Relaxed surfaces of CoFe2Al (P4/nmm)

Miller indices refer to the conventional cell with roughly a = 4.0 Å, c = 5.7 Å. A slab's termination, or an adsorbate's site, needn't be the most stable one. Unless it was free, the lattice is the bulk crystal's, which may come from another functional.

A (112) slab (10 Al, 10 Co and 20 Fe atoms, net moment 65.8 μB), relaxed in r2SCAN:
40
Lattice="5.6412 0 0 0 8.1663 0 0 0 22.4062" pbc="T T F"
Al 0 0.11 7.045
Fe 1.515 2.168 7.101
Fe 4.127 2.168 7.101
Al 0 4.24 7.098
Co 1.414 6.265 7.124
Co 4.227 6.265 7.124
Fe 2.821 0.069 7.249
Fe 2.821 4.289 7.253
Co 1.402 4.272 9.143
Co 4.24 4.272 9.143
Fe 0 6.292 9.114
Al 2.821 6.269 9.132
Fe 1.401 0.189 9.176
Fe 4.24 0.189 9.176
Fe 0 2.261 9.159
Al 2.821 2.277 9.27
Fe 2.821 0.3 11.235
Co 1.39 2.321 11.203
Co 4.251 2.321 11.203
Al 0 4.313 11.15
Fe 2.821 4.342 11.172
Fe 1.399 6.404 11.203
Fe 4.242 6.404 11.203
Al 0 0.329 11.256
Al 2.821 2.365 13.136
Fe 0 2.381 13.247
Fe 1.401 4.453 13.23
Fe 4.24 4.453 13.23
Co 1.402 0.37 13.263
Co 4.24 0.37 13.263
Fe 0 6.516 13.293
Al 2.821 6.54 13.275
Fe 2.821 0.353 15.153
Fe 2.821 4.573 15.158
Al 0 0.402 15.308
Fe 1.515 2.474 15.305
Fe 4.127 2.474 15.305
Co 1.414 6.543 15.282
Co 4.227 6.543 15.282
Al 0 4.532 15.361

A (112) slab with O added as an adsorbate (20 Al, 20 Co, 40 Fe and 1 O atoms, net moment 132.6 μB), relaxed in r2SCAN with the first 48 atoms held:
81
Lattice="5.6412 8.1663 0 -5.6412 8.1663 0 0 0 22.4062" pbc="T T F"
Al 0 0.11 5.795
Al 0 4.24 5.848
Al 0 8.276 5.795
Al 0 12.406 5.848
Co -4.227 6.265 5.874
Co -1.414 6.265 5.874
Co 1.414 6.265 5.874
Co 4.227 6.265 5.874
Fe -4.127 10.334 5.851
Fe -1.515 10.334 5.851
Fe 1.515 10.334 5.851
Fe 4.127 10.334 5.851
Fe -2.821 4.289 6.003
Fe 2.821 4.289 6.003
Fe -2.821 8.235 5.999
Fe 2.821 8.235 5.999
Fe 0 2.261 7.909
Co -1.402 4.272 7.893
Co 1.402 4.272 7.893
Al -2.821 6.269 7.882
Fe 0 6.292 7.864
Al 2.821 6.269 7.882
Fe -4.24 8.355 7.926
Fe -1.401 8.355 7.926
Fe 1.401 8.355 7.926
Fe 4.24 8.355 7.926
Fe 0 10.428 7.909
Co -1.402 12.438 7.893
Co 1.402 12.438 7.893
Fe 0 14.459 7.864
Al -2.821 10.443 8.02
Al 2.821 10.443 8.02
Fe -2.821 4.342 9.922
Al 0 4.313 9.9
Fe 2.821 4.342 9.922
Al 0 12.48 9.9
Al 0 0.329 10.006
Co -1.39 2.321 9.953
Co 1.39 2.321 9.953
Fe -4.242 6.404 9.953
Fe -1.399 6.404 9.953
Fe 1.399 6.404 9.953
Fe 4.242 6.404 9.953
Fe -2.821 8.466 9.985
Al 0 8.495 10.006
Fe 2.821 8.466 9.985
Co -1.39 10.487 9.953
Co 1.39 10.487 9.953
Al -2.821 10.532 11.932
Al 2.821 10.535 11.889
Fe -0.01 2.382 12.011
Fe -1.411 4.47 11.968
Fe 1.398 4.451 11.968
Fe 0.003 6.516 12.029
Al 2.821 6.521 12.013
Al -2.821 6.564 12.027
Co -4.235 8.539 12.03
Co -1.406 8.539 12.03
Co 1.416 8.527 11.997
Co 4.225 8.527 11.997
Fe 0.01 10.548 12.011
Fe -1.398 12.618 11.968
Fe 1.411 12.636 11.968
Fe -0.003 14.682 12.029
Fe 2.821 4.543 13.877
Fe -2.821 4.578 13.913
Fe 2.821 8.491 13.898
Al -0.049 0.368 14.017
Co -4.246 6.526 14.003
Co -1.395 6.526 14.003
Co 1.419 6.503 14.019
Co 4.222 6.503 14.019
Fe -2.821 8.463 13.998
Al 0.049 8.534 14.017
Fe -1.534 2.456 14.073
Fe 1.4 2.452 14.137
Al -0.022 4.516 14.097
Fe -1.4 10.619 14.137
Fe 1.534 10.622 14.073
Al 0.022 12.682 14.097
O -2.821 9.995 15.19

A (112) slab (20 Al, 20 Co and 40 Fe atoms, net moment 132.6 μB), relaxed in r2SCAN with the first 48 atoms held:
80
Lattice="5.6412 8.1663 0 -5.6412 8.1663 0 0 0 22.4062" pbc="T T F"
Al 0 0.11 5.795
Al 0 4.24 5.848
Al 0 8.276 5.795
Al 0 12.406 5.848
Co -4.227 6.265 5.874
Co -1.414 6.265 5.874
Co 1.414 6.265 5.874
Co 4.227 6.265 5.874
Fe -4.127 10.334 5.851
Fe -1.515 10.334 5.851
Fe 1.515 10.334 5.851
Fe 4.127 10.334 5.851
Fe -2.821 4.289 6.003
Fe 2.821 4.289 6.003
Fe -2.821 8.235 5.999
Fe 2.821 8.235 5.999
Fe 0 2.261 7.909
Co -1.402 4.272 7.893
Co 1.402 4.272 7.893
Al -2.821 6.269 7.882
Fe 0 6.292 7.864
Al 2.821 6.269 7.882
Fe -4.24 8.355 7.926
Fe -1.401 8.355 7.926
Fe 1.401 8.355 7.926
Fe 4.24 8.355 7.926
Fe 0 10.428 7.909
Co -1.402 12.438 7.893
Co 1.402 12.438 7.893
Fe 0 14.459 7.864
Al -2.821 10.443 8.02
Al 2.821 10.443 8.02
Fe -2.821 4.342 9.922
Al 0 4.313 9.9
Fe 2.821 4.342 9.922
Al 0 12.48 9.9
Al 0 0.329 10.006
Co -1.39 2.321 9.953
Co 1.39 2.321 9.953
Fe -4.242 6.404 9.953
Fe -1.399 6.404 9.953
Fe 1.399 6.404 9.953
Fe 4.242 6.404 9.953
Fe -2.821 8.466 9.985
Al 0 8.495 10.006
Fe 2.821 8.466 9.985
Co -1.39 10.487 9.953
Co 1.39 10.487 9.953
Al -2.821 10.531 11.887
Al 2.821 10.531 11.886
Fe -0.001 2.378 11.997
Fe -1.402 4.455 11.98
Fe 1.402 4.453 11.981
Al -2.821 6.541 12.026
Fe 0 6.519 12.046
Al 2.821 6.539 12.025
Co -4.239 8.536 12.014
Co -1.402 8.536 12.014
Co 1.403 8.535 12.014
Co 4.238 8.535 12.014
Fe 0.001 10.545 11.997
Fe -1.402 12.62 11.981
Fe 1.402 12.621 11.98
Fe 0 14.685 12.046
Fe -2.821 4.576 13.913
Fe 2.821 4.571 13.912
Fe -2.821 8.521 13.904
Fe 2.821 8.517 13.905
Co -4.227 6.544 14.037
Co -1.414 6.544 14.037
Co 1.414 6.54 14.036
Co 4.227 6.54 14.036
Al -0.001 0.402 14.06
Fe -1.519 2.473 14.059
Fe 1.511 2.475 14.059
Al -0.002 4.531 14.111
Al 0.001 8.568 14.06
Fe -1.511 10.642 14.059
Fe 1.519 10.64 14.059
Al 0.002 12.697 14.111
